Relaxed surfaces of MoAl8Ag55 (P4/mmm)

Miller indices refer to the conventional cell with roughly a = 11.5 Å, c = 8.0 Å. A slab's termination, or an adsorbate's site, needn't be the most stable one. Unless it was free, the lattice is the bulk crystal's, which may come from another functional.

A (201) slab (110 Ag, 16 Al and 2 Mo atoms), relaxed in r2SCAN with the first 64 atoms held:
128
Lattice="11.6502 0 0 0 19.7995 0 0 0 21.8478" pbc="T T F"
Ag 1.458 2.285 9.71
Ag 4.364 2.279 9.74
Ag 7.286 2.279 9.74
Ag 10.192 2.285 9.71
Ag 2.899 4.767 9.738
Ag 5.825 4.77 9.733
Ag 8.751 4.767 9.738
Al 1.426 7.149 9.65
Al 10.224 7.149 9.65
Ag 0 9.708 9.749
Ag 2.784 9.708 9.749
Ag 5.825 9.708 9.749
Ag 8.866 9.708 9.749
Ag 4.336 12.167 9.735
Ag 7.314 12.167 9.735
Ag 0 14.671 9.731
Ag 0 19.608 9.749
Ag 2.915 19.608 9.749
Ag 5.825 19.608 9.749
Ag 8.735 19.608 9.749
Ag 0 4.746 9.767
Ag 4.336 7.249 9.763
Ag 7.314 7.249 9.763
Al 1.426 12.268 9.848
Al 10.224 12.268 9.848
Ag 5.825 14.647 9.765
Ag 2.899 14.65 9.76
Ag 8.751 14.65 9.76
Ag 1.458 17.131 9.788
Ag 4.364 17.137 9.758
Ag 7.286 17.137 9.758
Ag 10.192 17.131 9.788
Ag 2.833 8.041 12.04
Ag 8.817 8.041 12.04
Ag 0 8.07 12
Ag 1.458 0.533 12.118
Ag 10.192 0.533 12.118
Ag 4.364 0.56 12.103
Ag 7.286 0.56 12.103
Ag 0 3.045 12.104
Ag 2.893 3.045 12.104
Ag 5.825 3.045 12.104
Ag 8.757 3.045 12.104
Ag 4.364 5.53 12.105
Ag 7.286 5.53 12.105
Ag 1.458 5.556 12.09
Ag 10.192 5.556 12.09
Ag 5.825 7.993 12.106
Ag 4.336 10.451 12.093
Ag 7.314 10.451 12.093
Mo 0 12.944 12.104
Ag 2.934 12.944 12.104
Ag 5.825 12.944 12.104
Ag 8.716 12.944 12.104
Al 1.426 15.299 12.054
Al 10.224 15.299 12.054
Ag 4.336 15.438 12.115
Ag 7.314 15.438 12.115
Ag 5.825 17.896 12.102
Al 1.426 10.59 12.154
Al 10.224 10.59 12.154
Ag 0 17.819 12.208
Ag 2.833 17.848 12.168
Ag 8.817 17.848 12.168
Ag 0 1.745 7.308
Ag 2.891 6.487 7.335
Ag 8.759 6.487 7.335
Al 1.433 8.85 7.316
Al 10.217 8.85 7.316
Ag 5.825 1.54 7.382
Ag 2.856 1.62 7.353
Ag 8.795 1.62 7.353
Ag 4.338 4.027 7.379
Ag 7.312 4.027 7.379
Al 1.388 4.208 7.407
Al 10.262 4.208 7.407
Ag 5.825 6.492 7.414
Ag 4.322 8.951 7.393
Ag 7.328 8.951 7.393
Ag 2.812 11.333 7.447
Ag 8.838 11.333 7.447
Ag 5.825 11.405 7.395
Ag 1.457 13.837 7.418
Ag 10.193 13.837 7.418
Ag 4.354 13.861 7.384
Ag 7.296 13.861 7.384
Ag 0 16.375 7.421
Ag 2.908 16.367 7.41
Ag 5.825 16.363 7.401
Ag 8.742 16.367 7.41
Ag 1.444 18.889 7.397
Ag 4.351 18.875 7.386
Ag 7.299 18.875 7.386
Ag 10.206 18.889 7.397
Ag 0 11.325 7.472
Mo 0 6.611 7.569
Al 1.46 13.694 14.346
Al 10.19 13.694 14.346
Ag 0 6.337 14.429
Ag 2.904 6.321 14.443
Ag 8.746 6.321 14.443
Ag 1.448 8.841 14.41
Ag 4.361 8.792 14.449
Ag 7.289 8.792 14.449
Ag 10.202 8.841 14.41
Ag 5.825 11.267 14.437
Ag 5.825 16.199 14.442
Al 1.446 18.662 14.444
Al 10.204 18.662 14.444
Ag 0 1.211 14.523
Ag 2.873 1.301 14.479
Ag 5.825 1.318 14.462
Ag 8.777 1.301 14.479
Ag 1.441 3.815 14.455
Ag 4.364 3.806 14.457
Ag 7.286 3.806 14.457
Ag 10.21 3.815 14.455
Ag 5.825 6.306 14.46
Ag 0 11.333 14.538
Ag 2.883 11.293 14.484
Ag 8.767 11.293 14.484
Ag 4.328 13.74 14.499
Ag 7.322 13.74 14.499
Ag 0 16.095 14.513
Ag 2.783 16.146 14.481
Ag 8.867 16.146 14.481
Ag 4.312 18.628 14.473
Ag 7.338 18.628 14.473

A (201) slab (110 Ag, 16 Al and 2 Mo atoms), relaxed in r2SCAN with the first 64 atoms held:
128
Lattice="11.6502 0 0 0 19.7995 0 0 0 21.8478" pbc="T T F"
Ag 5.825 1.54 6.132
Ag 2.856 1.62 6.103
Ag 8.795 1.62 6.103
Ag 0 1.745 6.058
Ag 4.338 4.027 6.129
Ag 7.312 4.027 6.129
Ag 2.891 6.487 6.085
Ag 8.759 6.487 6.085
Al 1.433 8.85 6.066
Al 10.217 8.85 6.066
Ag 4.322 8.951 6.143
Ag 7.328 8.951 6.143
Ag 5.825 11.405 6.145
Ag 4.354 13.861 6.134
Ag 7.296 13.861 6.134
Ag 1.444 18.889 6.147
Ag 4.351 18.875 6.136
Ag 7.299 18.875 6.136
Ag 10.206 18.889 6.147
Al 1.388 4.208 6.157
Al 10.262 4.208 6.157
Ag 5.825 6.492 6.164
Ag 0 11.325 6.222
Ag 2.812 11.333 6.197
Ag 8.838 11.333 6.197
Ag 1.457 13.837 6.168
Ag 10.193 13.837 6.168
Ag 0 16.375 6.171
Ag 2.908 16.367 6.16
Ag 5.825 16.363 6.151
Ag 8.742 16.367 6.16
Mo 0 6.611 6.319
Al 1.426 7.149 8.4
Al 10.224 7.149 8.4
Ag 1.458 2.285 8.46
Ag 4.364 2.279 8.49
Ag 7.286 2.279 8.49
Ag 10.192 2.285 8.46
Ag 0 4.746 8.517
Ag 2.899 4.767 8.488
Ag 5.825 4.77 8.483
Ag 8.751 4.767 8.488
Ag 4.336 7.249 8.513
Ag 7.314 7.249 8.513
Ag 0 9.708 8.499
Ag 2.784 9.708 8.499
Ag 5.825 9.708 8.499
Ag 8.866 9.708 8.499
Ag 4.336 12.167 8.485
Ag 7.314 12.167 8.485
Ag 5.825 14.647 8.515
Ag 0 14.671 8.481
Ag 2.899 14.65 8.51
Ag 8.751 14.65 8.51
Ag 1.458 17.131 8.538
Ag 4.364 17.137 8.508
Ag 7.286 17.137 8.508
Ag 10.192 17.131 8.538
Ag 0 19.608 8.499
Ag 2.915 19.608 8.499
Ag 5.825 19.608 8.499
Ag 8.735 19.608 8.499
Al 1.426 12.268 8.598
Al 10.224 12.268 8.598
Ag 1.444 0.513 10.836
Ag 10.206 0.513 10.836
Ag 4.357 0.552 10.846
Ag 7.294 0.552 10.846
Ag 2.9 3.033 10.844
Ag 5.825 3.043 10.845
Ag 8.75 3.033 10.844
Ag 4.368 5.533 10.849
Ag 7.283 5.533 10.849
Ag 1.454 5.563 10.834
Ag 10.196 5.563 10.834
Ag 2.837 8.048 10.788
Ag 8.813 8.048 10.788
Ag 0 8.082 10.767
Ag 4.323 10.461 10.841
Ag 7.327 10.461 10.841
Mo 0 12.926 10.767
Ag 2.931 12.948 10.822
Ag 8.719 12.948 10.822
Al 1.415 15.305 10.767
Al 10.235 15.305 10.767
Ag 0 3.024 10.85
Ag 5.825 8.004 10.856
Al 1.422 10.6 10.929
Al 10.229 10.6 10.929
Ag 5.825 12.933 10.862
Ag 4.345 15.417 10.851
Ag 7.305 15.417 10.851
Ag 0 17.756 10.902
Ag 2.858 17.823 10.868
Ag 8.792 17.823 10.868
Ag 5.825 17.897 10.863
Al 1.444 13.691 13.053
Al 10.206 13.691 13.053
Al 1.443 18.644 13.147
Al 10.207 18.644 13.147
Ag 0 1.199 13.249
Ag 2.865 1.291 13.207
Ag 5.825 1.306 13.199
Ag 8.785 1.291 13.207
Ag 1.441 3.813 13.191
Ag 4.363 3.8 13.197
Ag 7.287 3.8 13.197
Ag 10.209 3.813 13.191
Ag 0 6.337 13.177
Ag 2.904 6.321 13.186
Ag 5.825 6.304 13.205
Ag 8.746 6.321 13.186
Ag 1.449 8.847 13.166
Ag 4.36 8.793 13.197
Ag 7.29 8.793 13.197
Ag 10.201 8.847 13.166
Ag 2.881 11.3 13.234
Ag 5.825 11.261 13.19
Ag 8.769 11.3 13.234
Ag 4.325 13.735 13.235
Ag 7.325 13.735 13.235
Ag 2.78 16.137 13.197
Ag 8.87 16.137 13.197
Ag 5.825 16.191 13.184
Ag 4.298 18.617 13.209
Ag 7.352 18.617 13.209
Ag 0 11.35 13.268
Ag 0 16.099 13.254

A (201) slab (110 Ag, 16 Al and 2 Mo atoms), relaxed in r2SCAN with the first 64 atoms held:
128
Lattice="11.6502 0 0 0 19.7995 0 0 0 21.8478" pbc="T T F"
Ag 0 1.211 6.075
Ag 2.873 1.301 6.119
Ag 5.825 1.318 6.136
Ag 8.777 1.301 6.119
Ag 1.441 3.815 6.142
Ag 4.364 3.806 6.141
Ag 7.286 3.806 6.141
Ag 10.21 3.815 6.142
Ag 5.825 6.306 6.138
Ag 4.361 8.792 6.148
Ag 7.289 8.792 6.148
Ag 0 11.333 6.059
Ag 2.883 11.293 6.114
Ag 8.767 11.293 6.114
Ag 4.328 13.74 6.099
Ag 7.322 13.74 6.099
Ag 0 16.095 6.085
Ag 2.783 16.146 6.117
Ag 8.867 16.146 6.117
Ag 4.312 18.628 6.124
Ag 7.338 18.628 6.124
Ag 0 6.337 6.169
Ag 2.904 6.321 6.154
Ag 8.746 6.321 6.154
Ag 1.448 8.841 6.188
Ag 10.202 8.841 6.188
Ag 5.825 11.267 6.161
Ag 5.825 16.199 6.155
Al 1.446 18.662 6.154
Al 10.204 18.662 6.154
Al 1.46 13.694 6.252
Al 10.19 13.694 6.252
Al 1.426 10.59 8.444
Al 10.224 10.59 8.444
Ag 0 17.819 8.39
Ag 2.833 17.848 8.43
Ag 8.817 17.848 8.43
Ag 1.458 0.533 8.48
Ag 10.192 0.533 8.48
Ag 4.364 0.56 8.495
Ag 7.286 0.56 8.495
Ag 0 3.045 8.494
Ag 2.893 3.045 8.494
Ag 5.825 3.045 8.494
Ag 8.757 3.045 8.494
Ag 4.364 5.53 8.493
Ag 7.286 5.53 8.493
Ag 1.458 5.556 8.508
Ag 10.192 5.556 8.508
Ag 5.825 7.993 8.492
Ag 4.336 10.451 8.505
Ag 7.314 10.451 8.505
Mo 0 12.944 8.494
Ag 2.934 12.944 8.494
Ag 5.825 12.944 8.494
Ag 8.716 12.944 8.494
Al 1.426 15.299 8.544
Al 10.224 15.299 8.544
Ag 4.336 15.438 8.483
Ag 7.314 15.438 8.483
Ag 5.825 17.896 8.496
Ag 2.833 8.041 8.558
Ag 8.817 8.041 8.558
Ag 0 8.07 8.598
Al 1.418 12.221 10.736
Al 10.233 12.221 10.736
Ag 1.462 2.289 10.838
Ag 4.371 2.301 10.844
Ag 7.279 2.301 10.844
Ag 10.188 2.289 10.838
Ag 0 4.736 10.775
Al 1.461 7.173 10.824
Al 10.189 7.173 10.824
Ag 4.326 7.267 10.837
Ag 7.324 7.267 10.837
Ag 2.791 9.741 10.801
Ag 8.86 9.741 10.801
Ag 2.909 14.636 10.839
Ag 8.742 14.636 10.839
Ag 5.825 14.654 10.831
Ag 1.458 17.116 10.8
Ag 4.37 17.137 10.831
Ag 7.28 17.137 10.831
Ag 10.192 17.116 10.8
Ag 0 19.615 10.844
Ag 2.922 19.616 10.845
Ag 8.728 19.616 10.845
Ag 2.895 4.787 10.854
Ag 5.825 4.786 10.858
Ag 8.755 4.787 10.854
Ag 0 9.581 10.932
Ag 5.825 9.715 10.856
Ag 4.339 12.176 10.861
Ag 7.312 12.176 10.861
Ag 0 14.621 10.87
Ag 5.825 19.613 10.857
Mo 0 6.641 12.909
Ag 0 11.334 13.104
Ag 2.81 11.331 13.138
Ag 8.84 11.331 13.138
Ag 2.85 1.632 13.216
Ag 5.825 1.551 13.206
Ag 8.8 1.632 13.216
Ag 0 1.761 13.248
Ag 4.336 4.039 13.21
Ag 7.314 4.039 13.21
Al 1.378 4.223 13.154
Al 10.272 4.223 13.154
Ag 2.877 6.498 13.237
Ag 5.825 6.503 13.176
Ag 8.773 6.498 13.237
Ag 4.315 8.958 13.199
Ag 7.335 8.958 13.199
Ag 5.825 11.408 13.205
Ag 1.462 13.836 13.184
Ag 10.188 13.836 13.184
Ag 4.357 13.863 13.218
Ag 7.293 13.863 13.218
Ag 0 16.368 13.162
Ag 2.91 16.368 13.178
Ag 5.825 16.369 13.196
Ag 8.741 16.368 13.178
Ag 1.444 18.888 13.186
Ag 4.349 18.88 13.21
Ag 7.301 18.88 13.21
Ag 10.206 18.888 13.186
Al 1.449 8.844 13.27
Al 10.201 8.844 13.27

A (201) slab with H2O added as an adsorbate (110 Ag, 16 Al, 2 H, 2 Mo and 1 O atoms), relaxed in r2SCAN with the first 64 atoms held:
131
Lattice="11.6502 0 0 0 19.7995 0 0 0 21.8478" pbc="T T F"
Ag 0 1.211 6.075
Ag 2.873 1.301 6.119
Ag 5.825 1.318 6.136
Ag 8.777 1.301 6.119
Ag 1.441 3.815 6.142
Ag 4.364 3.806 6.141
Ag 7.286 3.806 6.141
Ag 10.21 3.815 6.142
Ag 5.825 6.306 6.138
Ag 4.361 8.792 6.148
Ag 7.289 8.792 6.148
Ag 0 11.333 6.059
Ag 2.883 11.293 6.114
Ag 8.767 11.293 6.114
Ag 4.328 13.74 6.099
Ag 7.322 13.74 6.099
Ag 0 16.095 6.085
Ag 2.783 16.146 6.117
Ag 8.867 16.146 6.117
Ag 4.312 18.628 6.124
Ag 7.338 18.628 6.124
Ag 0 6.337 6.169
Ag 2.904 6.321 6.154
Ag 8.746 6.321 6.154
Ag 1.448 8.841 6.188
Ag 10.202 8.841 6.188
Ag 5.825 11.267 6.161
Ag 5.825 16.199 6.155
Al 1.446 18.662 6.154
Al 10.204 18.662 6.154
Al 1.46 13.694 6.252
Al 10.19 13.694 6.252
Al 1.426 10.59 8.444
Al 10.224 10.59 8.444
Ag 0 17.819 8.39
Ag 2.833 17.848 8.43
Ag 8.817 17.848 8.43
Ag 1.458 0.533 8.48
Ag 10.192 0.533 8.48
Ag 4.364 0.56 8.495
Ag 7.286 0.56 8.495
Ag 0 3.045 8.494
Ag 2.893 3.045 8.494
Ag 5.825 3.045 8.494
Ag 8.757 3.045 8.494
Ag 4.364 5.53 8.493
Ag 7.286 5.53 8.493
Ag 1.458 5.556 8.508
Ag 10.192 5.556 8.508
Ag 5.825 7.993 8.492
Ag 4.336 10.451 8.505
Ag 7.314 10.451 8.505
Mo 0 12.944 8.494
Ag 2.934 12.944 8.494
Ag 5.825 12.944 8.494
Ag 8.716 12.944 8.494
Al 1.426 15.299 8.544
Al 10.224 15.299 8.544
Ag 4.336 15.438 8.483
Ag 7.314 15.438 8.483
Ag 5.825 17.896 8.496
Ag 2.833 8.041 8.558
Ag 8.817 8.041 8.558
Ag 0 8.07 8.598
Al 1.437 12.257 10.745
Al 10.213 12.257 10.745
Ag 1.455 2.31 10.839
Ag 4.371 2.298 10.842
Ag 7.279 2.298 10.842
Ag 10.196 2.31 10.839
Ag 0 4.798 10.798
Ag 2.905 4.789 10.838
Ag 8.745 4.789 10.838
Ag 4.329 7.266 10.828
Ag 7.321 7.266 10.828
Ag 2.793 9.727 10.807
Ag 8.857 9.727 10.807
Ag 0 9.754 10.799
Ag 2.912 14.644 10.84
Ag 8.738 14.644 10.84
Ag 5.825 14.651 10.83
Ag 1.46 17.119 10.804
Ag 4.372 17.134 10.834
Ag 7.278 17.134 10.834
Ag 10.19 17.119 10.804
Ag 0 19.622 10.844
Ag 2.92 19.619 10.842
Ag 8.73 19.619 10.842
Ag 5.825 4.788 10.856
Al 1.428 7.185 10.875
Al 10.222 7.185 10.875
Ag 5.825 9.714 10.855
Ag 4.336 12.175 10.857
Ag 7.314 12.175 10.857
Ag 0 14.63 10.868
Ag 5.825 19.609 10.858
Al 1.396 4.19 13.108
Al 10.254 4.19 13.108
Mo 0 6.609 13.071
Ag 0 11.316 13.126
Ag 2.819 11.34 13.139
Ag 8.831 11.34 13.139
Ag 5.825 1.541 13.206
Ag 2.851 1.621 13.211
Ag 8.799 1.621 13.211
Ag 0 1.727 13.244
Ag 4.344 4.028 13.201
Ag 7.306 4.028 13.201
Ag 2.9 6.489 13.22
Ag 5.825 6.501 13.178
Ag 8.75 6.489 13.22
Al 1.448 8.873 13.172
Al 10.202 8.873 13.172
Ag 4.322 8.957 13.202
Ag 7.328 8.957 13.202
Ag 5.825 11.409 13.203
Ag 1.459 13.83 13.186
Ag 10.191 13.83 13.186
Ag 4.356 13.861 13.217
Ag 7.294 13.861 13.217
Ag 0 16.361 13.163
Ag 2.91 16.36 13.184
Ag 5.825 16.359 13.202
Ag 8.741 16.36 13.184
Ag 1.444 18.881 13.185
Ag 4.349 18.869 13.208
Ag 7.301 18.869 13.208
Ag 10.206 18.881 13.185
O 0 6.719 15.418
H 0.771 6.221 15.712
H 10.879 6.221 15.712

A (201) slab with H2O added as an adsorbate (110 Ag, 16 Al, 2 H, 2 Mo and 1 O atoms), relaxed in r2SCAN with the first 64 atoms held:
131
Lattice="11.6502 0 0 0 19.7995 0 0 0 21.8478" pbc="T T F"
Ag 0 1.211 6.075
Ag 2.873 1.301 6.119
Ag 5.825 1.318 6.136
Ag 8.777 1.301 6.119
Ag 1.441 3.815 6.142
Ag 4.364 3.806 6.141
Ag 7.286 3.806 6.141
Ag 10.21 3.815 6.142
Ag 5.825 6.306 6.138
Ag 4.361 8.792 6.148
Ag 7.289 8.792 6.148
Ag 0 11.333 6.059
Ag 2.883 11.293 6.114
Ag 8.767 11.293 6.114
Ag 4.328 13.74 6.099
Ag 7.322 13.74 6.099
Ag 0 16.095 6.085
Ag 2.783 16.146 6.117
Ag 8.867 16.146 6.117
Ag 4.312 18.628 6.124
Ag 7.338 18.628 6.124
Ag 0 6.337 6.169
Ag 2.904 6.321 6.154
Ag 8.746 6.321 6.154
Ag 1.448 8.841 6.188
Ag 10.202 8.841 6.188
Ag 5.825 11.267 6.161
Ag 5.825 16.199 6.155
Al 1.446 18.662 6.154
Al 10.204 18.662 6.154
Al 1.46 13.694 6.252
Al 10.19 13.694 6.252
Al 1.426 10.59 8.444
Al 10.224 10.59 8.444
Ag 0 17.819 8.39
Ag 2.833 17.848 8.43
Ag 8.817 17.848 8.43
Ag 1.458 0.533 8.48
Ag 10.192 0.533 8.48
Ag 4.364 0.56 8.495
Ag 7.286 0.56 8.495
Ag 0 3.045 8.494
Ag 2.893 3.045 8.494
Ag 5.825 3.045 8.494
Ag 8.757 3.045 8.494
Ag 4.364 5.53 8.493
Ag 7.286 5.53 8.493
Ag 1.458 5.556 8.508
Ag 10.192 5.556 8.508
Ag 5.825 7.993 8.492
Ag 4.336 10.451 8.505
Ag 7.314 10.451 8.505
Mo 0 12.944 8.494
Ag 2.934 12.944 8.494
Ag 5.825 12.944 8.494
Ag 8.716 12.944 8.494
Al 1.426 15.299 8.544
Al 10.224 15.299 8.544
Ag 4.336 15.438 8.483
Ag 7.314 15.438 8.483
Ag 5.825 17.896 8.496
Ag 2.833 8.041 8.558
Ag 8.817 8.041 8.558
Ag 0 8.07 8.598
Al 1.408 12.198 10.73
Al 10.234 12.205 10.732
Ag 1.461 2.279 10.839
Ag 4.371 2.295 10.844
Ag 7.278 2.295 10.844
Ag 10.187 2.281 10.839
Ag 11.649 4.723 10.772
Al 1.463 7.152 10.819
Al 10.195 7.163 10.811
Ag 4.328 7.26 10.831
Ag 7.323 7.265 10.833
Ag 2.796 9.733 10.795
Ag 8.88 9.742 10.8
Ag 2.901 14.617 10.842
Ag 5.823 14.643 10.83
Ag 8.741 14.622 10.842
Ag 1.457 17.102 10.799
Ag 4.369 17.122 10.833
Ag 7.276 17.124 10.834
Ag 10.189 17.102 10.8
Ag 2.922 19.606 10.843
Ag 8.726 19.607 10.844
Ag 11.649 19.606 10.841
Ag 2.893 4.776 10.854
Ag 5.825 4.784 10.859
Ag 8.756 4.779 10.857
Ag 5.826 9.705 10.857
Ag 4.343 12.169 10.854
Ag 7.31 12.166 10.862
Ag 11.649 14.602 10.879
Ag 5.823 19.603 10.857
Ag 0.031 9.508 11.014
Mo 11.64 6.647 12.905
Ag 2.788 11.321 13.109
Ag 8.829 11.324 13.147
Ag 11.635 11.341 13.097
Ag 5.82 1.54 13.205
Ag 2.849 1.623 13.214
Ag 8.798 1.625 13.217
Ag 4.332 4.035 13.207
Ag 7.3 4.029 13.21
Al 1.371 4.218 13.152
Al 10.267 4.203 13.152
Ag 2.861 6.499 13.224
Ag 5.815 6.5 13.179
Ag 8.766 6.48 13.231
Ag 7.328 8.947 13.2
Ag 4.296 8.954 13.199
Ag 5.814 11.396 13.206
Ag 1.456 13.826 13.207
Ag 4.348 13.849 13.218
Ag 10.179 13.831 13.198
Ag 7.286 13.851 13.221
Ag 2.905 16.352 13.18
Ag 5.821 16.354 13.199
Ag 8.736 16.354 13.181
Ag 11.647 16.356 13.163
Ag 1.441 18.878 13.18
Ag 4.347 18.864 13.207
Ag 7.298 18.867 13.206
Ag 10.204 18.88 13.181
Ag 11.649 1.754 13.253
Al 10.178 8.828 13.268
Al 1.43 8.805 13.555
O 1.441 9.177 15.558
H 1.527 10.129 15.725
H 0.621 8.879 15.981

A (201) slab with NH3 added as an adsorbate (110 Ag, 16 Al, 3 H, 2 Mo and 1 N atoms), relaxed in r2SCAN with the first 64 atoms held:
132
Lattice="11.6502 0 0 0 19.7995 0 0 0 21.8478" pbc="T T F"
Ag 0 1.211 6.075
Ag 2.873 1.301 6.119
Ag 5.825 1.318 6.136
Ag 8.777 1.301 6.119
Ag 1.441 3.815 6.142
Ag 4.364 3.806 6.141
Ag 7.286 3.806 6.141
Ag 10.21 3.815 6.142
Ag 5.825 6.306 6.138
Ag 4.361 8.792 6.148
Ag 7.289 8.792 6.148
Ag 0 11.333 6.059
Ag 2.883 11.293 6.114
Ag 8.767 11.293 6.114
Ag 4.328 13.74 6.099
Ag 7.322 13.74 6.099
Ag 0 16.095 6.085
Ag 2.783 16.146 6.117
Ag 8.867 16.146 6.117
Ag 4.312 18.628 6.124
Ag 7.338 18.628 6.124
Ag 0 6.337 6.169
Ag 2.904 6.321 6.154
Ag 8.746 6.321 6.154
Ag 1.448 8.841 6.188
Ag 10.202 8.841 6.188
Ag 5.825 11.267 6.161
Ag 5.825 16.199 6.155
Al 1.446 18.662 6.154
Al 10.204 18.662 6.154
Al 1.46 13.694 6.252
Al 10.19 13.694 6.252
Al 1.426 10.59 8.444
Al 10.224 10.59 8.444
Ag 0 17.819 8.39
Ag 2.833 17.848 8.43
Ag 8.817 17.848 8.43
Ag 1.458 0.533 8.48
Ag 10.192 0.533 8.48
Ag 4.364 0.56 8.495
Ag 7.286 0.56 8.495
Ag 0 3.045 8.494
Ag 2.893 3.045 8.494
Ag 5.825 3.045 8.494
Ag 8.757 3.045 8.494
Ag 4.364 5.53 8.493
Ag 7.286 5.53 8.493
Ag 1.458 5.556 8.508
Ag 10.192 5.556 8.508
Ag 5.825 7.993 8.492
Ag 4.336 10.451 8.505
Ag 7.314 10.451 8.505
Mo 0 12.944 8.494
Ag 2.934 12.944 8.494
Ag 5.825 12.944 8.494
Ag 8.716 12.944 8.494
Al 1.426 15.299 8.544
Al 10.224 15.299 8.544
Ag 4.336 15.438 8.483
Ag 7.314 15.438 8.483
Ag 5.825 17.896 8.496
Ag 2.833 8.041 8.558
Ag 8.817 8.041 8.558
Ag 0 8.07 8.598
Al 1.438 12.266 10.747
Al 10.212 12.266 10.747
Ag 1.454 2.316 10.839
Ag 4.371 2.3 10.841
Ag 7.279 2.3 10.841
Ag 10.196 2.316 10.839
Ag 0 4.808 10.8
Ag 2.906 4.791 10.836
Ag 8.744 4.791 10.836
Ag 4.331 7.27 10.825
Ag 7.318 7.27 10.824
Ag 2.792 9.728 10.808
Ag 8.858 9.728 10.808
Ag 0 9.782 10.783
Ag 2.913 14.649 10.84
Ag 8.737 14.649 10.84
Ag 5.825 14.654 10.831
Ag 1.46 17.124 10.805
Ag 4.373 17.138 10.835
Ag 7.277 17.138 10.835
Ag 10.19 17.124 10.805
Ag 0 19.626 10.844
Ag 2.919 19.622 10.842
Ag 8.731 19.623 10.842
Ag 5.825 4.791 10.855
Al 1.426 7.188 10.88
Al 10.223 7.188 10.88
Ag 5.825 9.72 10.854
Ag 4.335 12.178 10.858
Ag 7.315 12.178 10.858
Ag 0 14.637 10.867
Ag 5.825 19.612 10.858
Al 1.396 4.197 13.107
Al 10.254 4.197 13.107
Mo -0.001 6.596 13.11
Ag 0 11.318 13.132
Ag 2.818 11.345 13.141
Ag 8.832 11.345 13.141
Ag 5.825 1.547 13.206
Ag 2.851 1.626 13.211
Ag 8.799 1.626 13.211
Ag 0 1.727 13.241
Ag 4.343 4.031 13.2
Ag 7.306 4.031 13.2
Ag 2.906 6.494 13.213
Ag 5.825 6.506 13.177
Ag 8.743 6.494 13.213
Al 1.446 8.875 13.151
Al 10.204 8.875 13.15
Ag 4.323 8.964 13.201
Ag 7.327 8.964 13.201
Ag 5.825 11.415 13.204
Ag 1.458 13.835 13.186
Ag 10.192 13.835 13.186
Ag 4.356 13.867 13.218
Ag 7.294 13.867 13.218
Ag 0 16.366 13.165
Ag 2.909 16.366 13.186
Ag 5.825 16.365 13.202
Ag 8.741 16.366 13.186
Ag 1.444 18.885 13.187
Ag 4.349 18.875 13.208
Ag 7.301 18.875 13.208
Ag 10.206 18.885 13.187
N 11.646 6.691 15.423
H 0.811 6.213 15.79
H 10.822 6.226 15.786
H 0.003 7.635 15.789
